Relaxed point defects in MgCaZr12O26 (R-3)

Each is one defect in a periodic cell, named by the atoms that it adds and removes. Nearby atoms may have rearranged, and its site needn't be the most stable one. Unless it was free, the lattice is the bulk crystal's, which may come from another functional.

F in place of one O atom (Ca2FMg2O51Zr24, charge -1), loosely relaxed in r2SCAN+rVV10:
80
Lattice="-4.8104 -8.3318 0 -9.6208 0 0 0 -5.5545 -11.5396" pbc="T T T"
Zr -8.571 -12.579 -11.525
Zr -8.942 -9.163 -11.439
O -4.793 -8.355 -11.089
O -7.497 -10.787 -10.98
O -10.926 -9.168 -10.819
O -10.446 -13.206 -10.745
O -8.786 -7.263 -10.573
O -13.434 -12.442 -10.501
F -1.74 -5.36 -10.527
O -5.39 -10.439 -9.516
O -2.77 -7.657 -9.482
O -6.36 -6.826 -9.476
O -8.482 -12.564 -9.252
O -11.409 -11.35 -9.208
O -8.934 -9.49 -9.211
Zr -7.317 -10.812 -8.707
Zr -11.069 -9.277 -8.722
Ca -4.833 -8.32 -8.654
Zr -13.521 -11.713 -8.648
Zr -8.184 -7.416 -8.649
Zr -5.737 -4.941 -8.636
Zr -2.375 -5.862 -8.528
O -10.289 -7.156 -8.134
O -7.878 -5.324 -8.082
O -1.086 -4.18 -8.109
O -12.9 -9.816 -7.824
O -6.907 -8.927 -7.798
O -4.307 -6.209 -7.753
O -7.73 -11.277 -6.774
O -10.402 -9.377 -6.781
O -5.95 -4.287 -6.724
O -8.249 -7.287 -6.411
O -2.211 -5.896 -6.415
O -8.821 -3.472 -6.423
O -4.814 -8.331 -6.229
Zr -10.334 -7.457 -5.934
Zr -7.624 -5.222 -5.88
Zr -1.279 -3.954 -5.889
Mg -9.631 -11.077 -5.757
Zr -13.143 -9.889 -5.661
Zr -6.863 -8.687 -5.642
Zr -4.109 -6.476 -5.596
O -9.641 -5.531 -5.328
O -6.216 -6.613 -5.154
O -5.596 -10.38 -5.146
O -12.222 -8.002 -5.133
O -4.029 -4.498 -4.804
O -6.711 -2.569 -4.78
O -8.487 -9.59 -4.732
O -10.07 -7.676 -3.853
O -1.552 -3.976 -3.761
O -7.525 -4.975 -3.747
O -4.174 -6.741 -3.461
O -13.348 -9.712 -3.411
O -6.55 -8.55 -3.413
Zr -11.955 -8.052 -2.926
Zr -6.202 -6.482 -2.912
Ca -9.64 -5.553 -2.921
Zr -3.412 -4.565 -2.901
Zr -7.159 -3.094 -2.868
Zr -0.892 -2.123 -2.906
Zr -8.76 -8.888 -2.754
O -5.858 -1.501 -2.355
O -11.768 -6.072 -2.262
O -5.482 -4.4 -2.329
O -3.059 -2.553 -2.286
O -8.04 -6.997 -2.027
O -9.095 -3.474 -2.044
O -5.576 -6.609 -0.982
O -1.066 -1.533 -0.983
O -12.538 -8.301 -0.926
O -3.394 -4.606 -0.596
O -6.999 -3.075 -0.643
O -9.823 -5.514 -0.464
O -3.851 -0.728 -0.522
Zr -11.796 -6.361 -0.176
Zr -5.993 -1.169 -0.185
Zr -5.543 -4.679 -0.133
Zr -2.791 -2.543 -0.121
Mg -9.607 -0.036 -0.022

F in place of one O atom (Ca2FMg2O51Zr24, atomic moments summing to 0.7 μB), loosely relaxed in r2SCAN+rVV10:
80
Lattice="-4.8104 -8.3318 0 -9.6208 0 0 0 -5.5545 -11.5396" pbc="T T T"
Zr -8.417 -12.617 -11.477
Zr -11.654 -11.45 -11.424
Zr -8.928 -9.178 -11.432
O -4.82 -8.364 -11.075
O -10.44 -13.162 -10.934
O -7.46 -10.793 -10.921
O -11.027 -9.404 -10.907
O -13.354 -12.332 -10.57
O -8.805 -7.278 -10.57
F -1.727 -5.355 -10.527
O -2.714 -7.641 -9.607
O -5.382 -10.452 -9.502
O -6.331 -6.799 -9.502
O -8.485 -12.6 -9.276
O -11.367 -11.351 -9.215
O -8.953 -9.495 -9.236
Zr -7.317 -10.82 -8.684
Ca -4.795 -8.332 -8.66
Zr -5.706 -4.923 -8.676
Zr -13.543 -11.744 -8.634
Zr -11.074 -9.182 -8.648
Zr -8.177 -7.426 -8.641
Zr -2.338 -5.931 -8.475
O -10.199 -7.113 -8.133
O -7.869 -5.326 -8.115
O -1.077 -4.187 -8.101
O -12.914 -9.88 -7.837
O -6.894 -8.936 -7.809
O -4.307 -6.223 -7.759
O -7.735 -11.312 -6.77
O -10.381 -9.422 -6.76
O -5.929 -4.33 -6.759
O -8.23 -7.295 -6.412
O -2.206 -5.858 -6.36
O -8.806 -3.502 -6.404
O -4.81 -8.349 -6.248
Zr -10.374 -7.496 -5.935
Zr -7.63 -5.252 -5.891
Zr -1.264 -3.978 -5.882
Mg -4.812 -2.801 -5.773
Zr -13.13 -9.904 -5.675
Zr -6.818 -8.673 -5.667
Zr -4.108 -6.468 -5.635
O -9.63 -5.569 -5.313
O -5.599 -10.399 -5.14
O -12.263 -8.004 -5.102
O -6.203 -6.628 -5.136
O -8.505 -9.574 -4.781
O -4.047 -4.526 -4.772
O -6.701 -2.593 -4.772
O -10.171 -7.687 -3.743
O -7.525 -4.984 -3.737
O -1.559 -4.021 -3.733
O -13.359 -9.73 -3.43
O -6.544 -8.577 -3.428
O -4.165 -6.731 -3.413
Zr -8.733 -8.966 -2.874
Zr -12.103 -8.033 -2.916
Zr -6.245 -6.494 -2.907
Ca -9.635 -5.563 -2.932
Zr -3.397 -4.641 -2.875
Zr -7.124 -3.098 -2.863
Zr -0.884 -2.159 -2.908
O -5.491 -4.424 -2.315
O -3.089 -2.556 -2.33
O -5.858 -1.404 -2.305
O -8.105 -7.085 -2.066
O -11.716 -6.136 -2.062
O -9.074 -3.468 -2.056
O -12.512 -8.508 -0.982
O -5.667 -6.648 -0.964
O -1.087 -1.578 -0.964
O -3.454 -4.544 -0.645
O -7.008 -3.119 -0.625
O -3.953 -0.706 -0.576
O -9.638 -5.558 -0.508
Zr -5.547 -4.704 -0.112
Zr -2.827 -2.51 -0.146
Zr -6.079 -1.222 -0.105
Mg -14.346 -8.351 -0.045

F in place of one O atom (Ca4FMg4O103Zr48, charge +1), loosely relaxed in r2SCAN+rVV10:
160
Lattice="0 11.1091 5.7698 9.6208 -5.5545 5.7698 9.6208 5.5545 -5.7698" pbc="T T T"
Mg 9.618 5.549 -5.765
Ca 4.809 2.78 -2.877
Ca 14.43 2.78 -2.876
Zr 7.313 5.25 -2.854
Zr 10.519 7.715 -2.867
Zr 11.045 3.719 -2.848
O 8.958 3.936 -2.319
O 11.364 5.795 -2.322
O 8.559 6.942 -2.333
O 11.17 9.608 -2.07
O 12.328 2.213 -2.043
O 5.362 4.891 -2.039
O 8.788 1.73 -0.966
O 13.358 6.754 -0.971
O 6.738 8.194 -0.983
O 11.005 3.833 -0.619
O 7.435 5.232 -0.619
O 10.44 7.629 -0.642
O 4.808 2.786 -0.474
O 14.432 2.777 -0.477
O 9.625 11.107 -0.476
Zr 8.903 3.659 -0.099
Zr 11.636 5.891 -0.1
Zr 8.356 7.132 -0.114
Mg 9.617 0.007 0.007
Mg 4.906 8.332 -0.045
Mg 14.43 8.328 0.003
Zr 6.109 1.217 0.104
Zr 15.718 1.208 0.116
Zr 2.811 2.445 0.12
Zr 12.431 2.446 0.106
Zr 5.525 4.688 0.107
Zr 15.142 4.685 0.104
Zr 10.924 9.547 0.104
Zr 7.624 10.772 0.1
Zr 10.323 12.997 0.151
O 9.629 5.565 0.478
O 4.012 0.719 0.627
O 13.633 0.718 0.648
O 6.989 3.126 0.634
O 16.616 3.119 0.63
O 3.409 4.503 0.644
O 13.049 4.499 0.636
O 8.838 9.05 0.632
O 11.809 11.451 0.647
O 8.235 12.832 0.637
O 7.716 0.155 0.986
O 17.335 0.158 0.986
O 1.101 1.552 0.981
O 10.707 1.577 0.992
O 5.609 6.618 0.983
O 15.261 6.61 0.987
O 12.533 8.49 0.988
O 5.901 9.901 0.977
O 10.437 14.93 0.99
O 18.696 3.454 2.041
O 2.115 6.23 2.011
O 8.071 7.098 2.04
O 3.27 -1.239 2.05
O 12.882 -1.242 2.066
O 9.056 3.453 2.05
O 11.728 6.127 2.051
O 13.874 11.787 2.07
O 6.909 14.46 2.056
O 5.89 1.399 2.332
O 15.507 1.404 2.341
O 3.084 2.544 2.339
O 12.693 2.546 2.341
O 5.466 4.41 2.33
O 15.094 4.401 2.337
O 10.7 9.726 2.334
O 7.882 10.87 2.332
O 10.273 12.724 2.349
Zr 11.046 -1.859 2.918
Zr 7.316 -0.31 2.914
Zr 3.932 0.628 2.869
Zr 13.549 0.635 2.875
Zr 10.503 2.156 2.909
Zr 7.116 3.097 2.867
Zr 16.755 3.096 2.85
Zr 3.388 4.647 2.859
Zr 13.013 4.624 2.865
Ca 9.611 5.567 2.854
Zr 6.232 6.504 2.905
Zr 15.858 6.491 2.913
Zr 12.128 8.02 2.914
Zr 8.738 8.956 2.86
Zr 5.701 10.482 2.908
Zr 15.312 10.489 2.931
Zr 11.928 11.42 2.879
Zr 8.188 12.956 2.874
Zr 2.476 8.017 3.038
O 8.96 -1.625 3.441
O 11.346 0.237 3.449
O 6.546 8.577 3.446
O 16.168 8.572 3.44
O 3.736 9.695 3.429
O 8.567 1.39 3.469
O 4.141 6.708 3.462
O 13.774 6.702 3.454
O 13.358 9.715 3.454
O 12.332 -3.369 3.73
O 5.373 -0.674 3.722
O 11.141 4.036 3.706
O 7.513 4.999 3.718
O 17.154 4.997 3.71
O 10.18 7.656 3.719
O 15.978 12.348 3.727
O 6.344 12.351 3.721
O 0.545 7.664 3.767
O 8.809 -3.83 4.789
O 13.328 1.237 4.809
O 6.715 2.632 4.797
O 3.989 4.496 4.788
O 13.587 4.482 4.809
O 8.546 9.526 4.8
O 18.145 9.547 4.783
O 1.892 10.9 4.765
O 11.526 10.956 4.807
O 11.003 -1.741 5.133
O 7.437 -0.333 5.144
O 6.19 6.62 5.136
O 15.817 6.606 5.146
O 2.624 7.978 5.138
O 5.605 10.395 5.142
O 10.48 2.087 5.205
O 12.247 7.994 5.152
O 15.226 10.392 5.152
O 9.604 5.564 5.261
Zr 11.607 0.294 5.633
Zr 8.901 -1.909 5.662
Zr 8.33 1.572 5.67
Zr 4.115 6.397 5.695
Zr 13.722 6.429 5.663
Zr 6.814 8.672 5.671
Zr 16.432 8.668 5.676
Zr 3.53 9.906 5.685
Zr 13.141 9.902 5.68
Zr 10.824 4.067 5.819
Zr 7.577 5.223 5.869
Zr 10.322 7.5 5.866
O 9.621 -0.004 6.244
O 4.802 8.327 6.252
O 14.431 8.329 6.261
O 8.803 3.518 6.376
O 11.789 5.885 6.392
O 8.228 7.268 6.399
O 5.87 4.379 6.747
F 12.702 2.989 6.779
O 10.435 9.384 6.757
O 8.096 1.554 7.82
O 13.863 6.22 7.819
O 6.91 8.9 7.823
O 10.758 4.078 8.032
O 7.892 5.309 8.095
O 10.284 7.164 8.09
Ca 9.627 0.012 8.646
Zr 8.732 3.407 8.634
Zr 11.931 5.862 8.627
Zr 8.196 7.394 8.633

F in place of one O atom (Ca2FMg2O51Zr24, charge +1), loosely relaxed in HSE06:
80
Lattice="-4.8104 -8.3318 0 -9.6208 0 0 0 -5.5545 -11.5396" pbc="T T T"
Zr -8.427 -12.598 -11.487
Zr -11.657 -11.457 -11.444
Zr -8.92 -9.171 -11.438
O -4.81 -8.35 -11.067
O -10.43 -13.157 -10.93
O -7.461 -10.778 -10.917
O -11.031 -9.404 -10.907
O -13.343 -12.314 -10.56
O -8.801 -7.289 -10.55
F -1.754 -5.357 -10.537
O -5.385 -10.45 -9.492
O -2.684 -7.676 -9.524
O -6.344 -6.787 -9.494
O -8.478 -12.59 -9.276
O -11.355 -11.36 -9.219
O -8.966 -9.494 -9.221
Zr -7.313 -10.798 -8.683
Zr -11.044 -9.255 -8.684
Ca -4.81 -8.331 -8.662
Zr -5.702 -4.934 -8.677
Zr -13.541 -11.732 -8.632
Zr -8.191 -7.397 -8.623
Zr -2.333 -5.878 -8.503
O -10.279 -7.189 -8.086
O -7.88 -5.318 -8.103
O -1.083 -4.191 -8.114
O -12.883 -9.855 -7.843
O -6.917 -8.905 -7.822
O -4.26 -6.226 -7.781
O -7.711 -11.298 -6.774
O -10.441 -9.381 -6.763
O -5.916 -4.351 -6.767
O -8.224 -7.275 -6.399
O -2.185 -5.912 -6.407
O -8.827 -3.486 -6.416
O -4.808 -8.341 -6.241
Zr -10.309 -7.486 -5.863
Zr -7.616 -5.217 -5.872
Zr -1.278 -3.978 -5.868
Mg -4.814 -2.786 -5.775
Zr -13.14 -9.901 -5.664
Zr -6.804 -8.659 -5.665
Zr -4.105 -6.454 -5.632
O -9.627 -5.556 -5.313
O -5.605 -10.394 -5.137
O -12.242 -7.997 -5.135
O -6.194 -6.614 -5.135
O -8.53 -9.519 -4.791
O -3.995 -4.529 -4.786
O -6.729 -2.624 -4.783
O -10.178 -7.668 -3.721
O -7.519 -4.99 -3.725
O -1.55 -4.006 -3.727
O -13.348 -9.718 -3.438
O -6.551 -8.575 -3.434
O -4.157 -6.72 -3.427
Zr -8.729 -8.962 -2.866
Zr -12.111 -8.025 -2.914
Zr -6.242 -6.492 -2.902
Ca -9.63 -5.546 -2.914
Zr -3.392 -4.629 -2.87
Zr -7.116 -3.094 -2.861
Zr -0.878 -2.151 -2.902
O -5.482 -4.419 -2.321
O -3.075 -2.543 -2.319
O -5.859 -1.397 -2.309
O -8.102 -7.089 -2.059
O -11.727 -6.12 -2.062
O -9.059 -3.447 -2.048
O -12.489 -8.488 -0.984
O -5.662 -6.623 -0.967
O -1.09 -1.583 -0.961
O -3.449 -4.524 -0.641
O -6.997 -3.112 -0.621
O -3.953 -0.701 -0.569
O -9.641 -5.544 -0.497
Mg -14.329 -8.34 -0.054
Zr -5.542 -4.689 -0.112
Zr -2.825 -2.497 -0.135
Zr -6.071 -1.218 -0.103

F in place of one O atom (Ca2FMg2O51Zr24, atomic moments summing to 0.6 μB), relaxed in HSE06:
80
Lattice="-4.8104 -8.3318 0 -9.6208 0 0 0 -5.5545 -11.5396" pbc="T T T"
Zr -8.426 -12.612 -11.473
Zr -11.65 -11.437 -11.418
Zr -8.919 -9.18 -11.425
O -4.82 -8.357 -11.082
O -10.439 -13.155 -10.931
O -7.458 -10.791 -10.92
O -11.023 -9.395 -10.908
O -13.346 -12.311 -10.566
O -8.773 -7.285 -10.573
F -1.733 -5.349 -10.525
O -2.705 -7.641 -9.599
O -5.384 -10.451 -9.499
O -6.327 -6.788 -9.496
O -8.485 -12.596 -9.274
O -11.369 -11.35 -9.215
O -8.943 -9.481 -9.235
Zr -7.312 -10.816 -8.682
Ca -4.794 -8.328 -8.654
Zr -5.703 -4.918 -8.671
Zr -13.54 -11.741 -8.631
Zr -11.07 -9.181 -8.645
Zr -8.171 -7.42 -8.638
Zr -2.331 -5.929 -8.471
O -10.192 -7.114 -8.14
O -7.864 -5.321 -8.112
O -1.074 -4.18 -8.097
O -12.908 -9.881 -7.831
O -6.897 -8.926 -7.808
O -4.296 -6.215 -7.755
O -7.715 -11.302 -6.771
O -10.375 -9.4 -6.763
O -5.933 -4.335 -6.761
O -8.228 -7.289 -6.41
O -2.2 -5.85 -6.362
O -8.806 -3.495 -6.401
O -4.811 -8.344 -6.234
Zr -10.377 -7.483 -5.939
Zr -7.63 -5.25 -5.891
Zr -1.254 -3.97 -5.882
Mg -4.809 -2.794 -5.772
Zr -13.138 -9.897 -5.667
Zr -6.817 -8.666 -5.663
Zr -4.106 -6.466 -5.634
O -9.627 -5.562 -5.322
O -5.595 -10.391 -5.135
O -12.263 -7.995 -5.099
O -6.2 -6.622 -5.136
O -8.491 -9.563 -4.769
O -4.036 -4.534 -4.767
O -6.714 -2.584 -4.767
O -10.175 -7.688 -3.74
O -7.517 -4.982 -3.736
O -1.557 -4.009 -3.733
O -13.354 -9.723 -3.425
O -6.545 -8.571 -3.426
O -4.161 -6.721 -3.413
Zr -8.734 -8.96 -2.871
Zr -12.1 -8.025 -2.914
Zr -6.242 -6.49 -2.907
Ca -9.633 -5.557 -2.932
Zr -3.394 -4.633 -2.872
Zr -7.123 -3.092 -2.862
Zr -0.881 -2.152 -2.904
O -5.488 -4.421 -2.315
O -3.081 -2.549 -2.324
O -5.859 -1.4 -2.301
O -8.104 -7.085 -2.062
O -11.72 -6.124 -2.061
O -9.068 -3.457 -2.052
O -12.493 -8.497 -0.985
O -5.667 -6.628 -0.97
O -1.092 -1.579 -0.968
O -3.449 -4.532 -0.641
O -7.004 -3.121 -0.627
O -3.957 -0.7 -0.572
O -9.637 -5.553 -0.496
Zr -5.545 -4.696 -0.111
Zr -2.827 -2.501 -0.142
Zr -6.082 -1.219 -0.101
Mg -14.337 -8.345 -0.049

F in place of one O atom (Ca2FMg2O51Zr24, charge -1), relaxed in HSE06:
80
Lattice="-4.8104 -8.3318 0 -9.6208 0 0 0 -5.5545 -11.5396" pbc="T T T"
Zr -8.579 -12.58 -11.534
Zr -8.941 -9.169 -11.433
O -4.792 -8.353 -11.105
O -7.499 -10.789 -10.984
O -10.923 -9.159 -10.817
O -10.44 -13.209 -10.747
O -8.782 -7.278 -10.565
O -13.418 -12.432 -10.506
F -1.745 -5.363 -10.524
O -5.396 -10.444 -9.518
O -2.767 -7.658 -9.475
O -6.361 -6.819 -9.47
O -8.479 -12.571 -9.255
O -11.413 -11.352 -9.211
O -8.933 -9.491 -9.211
Zr -7.318 -10.814 -8.707
Zr -11.069 -9.277 -8.723
Ca -4.835 -8.321 -8.655
Zr -13.521 -11.718 -8.649
Zr -8.184 -7.413 -8.647
Zr -5.738 -4.942 -8.634
Zr -2.373 -5.864 -8.522
O -10.288 -7.16 -8.128
O -7.872 -5.323 -8.078
O -1.087 -4.179 -8.108
O -12.9 -9.825 -7.825
O -6.915 -8.925 -7.798
O -4.302 -6.203 -7.751
O -7.714 -11.282 -6.778
O -10.41 -9.363 -6.786
O -5.957 -4.296 -6.728
O -8.248 -7.282 -6.406
O -2.207 -5.9 -6.415
O -8.827 -3.471 -6.423
O -4.814 -8.331 -6.22
Zr -10.332 -7.456 -5.933
Zr -7.625 -5.22 -5.878
Zr -1.275 -3.954 -5.889
Mg -9.63 -11.076 -5.757
Zr -13.148 -9.889 -5.659
Zr -6.859 -8.679 -5.641
Zr -4.107 -6.479 -5.594
O -9.641 -5.531 -5.334
O -6.215 -6.611 -5.154
O -5.596 -10.377 -5.145
O -12.224 -8.001 -5.132
O -4.019 -4.51 -4.799
O -6.732 -2.577 -4.78
O -8.481 -9.571 -4.734
O -10.084 -7.677 -3.848
O -1.552 -3.97 -3.761
O -7.522 -4.976 -3.743
O -4.179 -6.735 -3.464
O -13.346 -9.718 -3.41
O -6.553 -8.549 -3.415
Zr -11.962 -8.048 -2.92
Zr -6.204 -6.483 -2.911
Ca -9.641 -5.554 -2.918
Zr -3.411 -4.563 -2.9
Zr -7.159 -3.094 -2.868
Zr -0.892 -2.123 -2.905
Zr -8.768 -8.888 -2.757
O -5.869 -1.493 -2.357
O -11.773 -6.072 -2.259
O -5.482 -4.402 -2.331
O -3.057 -2.554 -2.283
O -8.041 -7.007 -2.029
O -9.091 -3.47 -2.043
O -5.574 -6.595 -0.991
O -1.073 -1.538 -0.993
O -12.524 -8.3 -0.924
O -3.39 -4.608 -0.596
O -6.999 -3.079 -0.646
O -9.824 -5.516 -0.457
O -3.854 -0.731 -0.527
Zr -11.785 -6.364 -0.18
Zr -5.989 -1.164 -0.192
Zr -5.545 -4.675 -0.136
Zr -2.79 -2.543 -0.118
Mg -9.599 -0.037 -0.026
